Relaxed crystal structures

Pd3CdH2 (Cmmm), relaxed in r2SCAN:
{"group": "Cmmm", "cell": {"a": 5.604, "b": 8.638, "c": 2.863}, "sites": [["Pd", "2a", 0, 0, 0], ["Pd", "4f", 0.25, 0.25, 0.5], ["Cd", "2b", 0.5, 0, 0], ["H", "4i", 0, 0.2059, 0]]}

BaPd4Cd (Cmmm), relaxed in r2SCAN:
{"group": "Cmmm", "cell": {"a": 5.65, "b": 9.579, "c": 4.493}, "sites": [["Ba", "2a", 0, 0, 0], ["Pd", "4i", 0, 0.3244, 0], ["Pd", "4f", 0.25, 0.25, 0.5], ["Cd", "2c", 0.5, 0, 0.5]]}

Ba2Pd6Cd (R-3m), relaxed in r2SCAN:
{"group": "R-3m", "cell": {"a": 5.671, "c": 40.153}, "sites": [["Ba", "6c", 0, 0, 0.0499], ["Ba", "6c", 0, 0, 0.1469], ["Pd", "3b", 0, 0, 0.5], ["Cd", "6c", 0, 0, 0.2776], ["Pd", "6c", 0, 0, 0.388], ["Pd", "9e", 0.5, 0, 0], ["Pd", "18h", 0.4986, 0.5014, 0.1104]]}

Ba4Pd11Cd2 (R-3m), relaxed in r2SCAN:
{"group": "R-3m", "cell": {"a": 5.632, "c": 40.336}, "sites": [["Ba", "6c", 0, 0, 0.0496], ["Ba", "6c", 0, 0, 0.146], ["Cd", "6c", 0, 0, 0.2775], ["Pd", "6c", 0, 0, 0.3882], ["Pd", "9e", 0.5, 0, 0], ["Pd", "18h", 0.4983, 0.5017, 0.1102]]}

Ba4Pd11Cd2H2 (R-3m), relaxed in r2SCAN:
{"group": "R-3m", "cell": {"a": 5.673, "c": 40.77}, "sites": [["Ba", "6c", 0, 0, 0.0481], ["Ba", "6c", 0, 0, 0.145], ["Cd", "6c", 0, 0, 0.2789], ["Pd", "6c", 0, 0, 0.3878], ["Pd", "9e", 0.5, 0, 0], ["Pd", "18h", 0.5027, 0.4973, 0.1093], ["H", "6c", 0, 0, 0.4604]]}

Ba2Sr2Pd11Cd2 (R-3m), relaxed in r2SCAN:
{"group": "R-3m", "cell": {"a": 5.535, "c": 40.882}, "sites": [["Sr", "6c", 0, 0, 0.0484], ["Ba", "6c", 0, 0, 0.1457], ["Cd", "6c", 0, 0, 0.2782], ["Pd", "6c", 0, 0, 0.3876], ["Pd", "9e", 0.5, 0, 0], ["Pd", "18h", 0.4986, 0.5014, 0.109]]}

Ra2Ba2Pd11Cd2 (R-3m), relaxed in r2SCAN:
{"group": "R-3m", "cell": {"a": 5.647, "c": 41.221}, "sites": [["Ba", "6c", 0, 0, 0.0485], ["Ra", "6c", 0, 0, 0.1444], ["Cd", "6c", 0, 0, 0.2788], ["Pd", "6c", 0, 0, 0.3869], ["Pd", "9e", 0.5, 0, 0], ["Pd", "18h", 0.4985, 0.5015, 0.1076]]}

Ba4Pd11Cd2 (C2/m), relaxed in r2SCAN:
{"group": "C2/m", "cell": {"a": 9.497, "b": 5.624, "c": 14.396, "beta": 100.89}, "sites": [["Ba", "4i", 0.0398, 0, 0.1391], ["Ba", "4i", 0.1408, 0, 0.4378], ["Pd", "4i", 0.7219, 0, 0.1609], ["Pd", "4i", 0.3703, 0, 0.161], ["Pd", "2b", 0, 0.5, 0], ["Pd", "4e", 0.25, 0.25, 0], ["Cd", "4i", 0.588, 0, 0.3108], ["Pd", "8j", 0.3438, 0.2536, 0.3236]]}

Ba4Pd11Cd2 (C2/m), relaxed in r2SCAN:
{"group": "C2/m", "cell": {"a": 9.554, "b": 5.604, "c": 14.226, "beta": 103.03}, "sites": [["Ba", "4i", 0.0597, 0, 0.1772], ["Ba", "4i", 0.1497, 0, 0.4443], ["Pd", "4i", 0.7206, 0, 0.1634], ["Pd", "4i", 0.3896, 0, 0.1629], ["Pd", "2b", 0, 0.5, 0], ["Cd", "4e", 0.25, 0.25, 0], ["Pd", "4i", 0.6107, 0, 0.3288], ["Pd", "8j", 0.3602, 0.2505, 0.3273]]}

Ba4Pd11Cd2H2 (C2/m), relaxed in r2SCAN:
{"group": "C2/m", "cell": {"a": 9.639, "b": 5.646, "c": 14.22, "beta": 103.19}, "sites": [["Ba", "4i", 0.059, 0, 0.1748], ["Ba", "4i", 0.149, 0, 0.4422], ["Pd", "4i", 0.7209, 0, 0.1646], ["Pd", "4i", 0.3894, 0, 0.1621], ["Pd", "2b", 0, 0.5, 0], ["Cd", "4e", 0.25, 0.25, 0], ["Pd", "4i", 0.6133, 0, 0.3287], ["Pd", "8j", 0.359, 0.2544, 0.3272], ["H", "4i", 0.4616, 0, 0.3854]]}

Ba4Pd11Cd2H2 (C2/m), relaxed in PBEsol:
{"group": "C2/m", "cell": {"a": 9.52, "b": 5.581, "c": 14.034, "beta": 103.21}, "sites": [["Ba", "4i", 0.0593, 0, 0.1757], ["Ba", "4i", 0.1494, 0, 0.4435], ["Pd", "4i", 0.7196, 0, 0.1655], ["Pd", "4i", 0.3914, 0, 0.1635], ["Pd", "2b", 0, 0.5, 0], ["Cd", "4e", 0.25, 0.25, 0], ["Pd", "4i", 0.6135, 0, 0.3304], ["Pd", "8j", 0.3594, 0.2539, 0.328], ["H", "4i", 0.4627, 0, 0.39]]}

PdCd (P4/mmm), relaxed in PBEsol:
{"group": "P4/mmm", "cell": {"a": 2.999, "c": 3.663}, "sites": [["Pd", "1a", 0, 0, 0], ["Cd", "1d", 0.5, 0.5, 0.5]]}
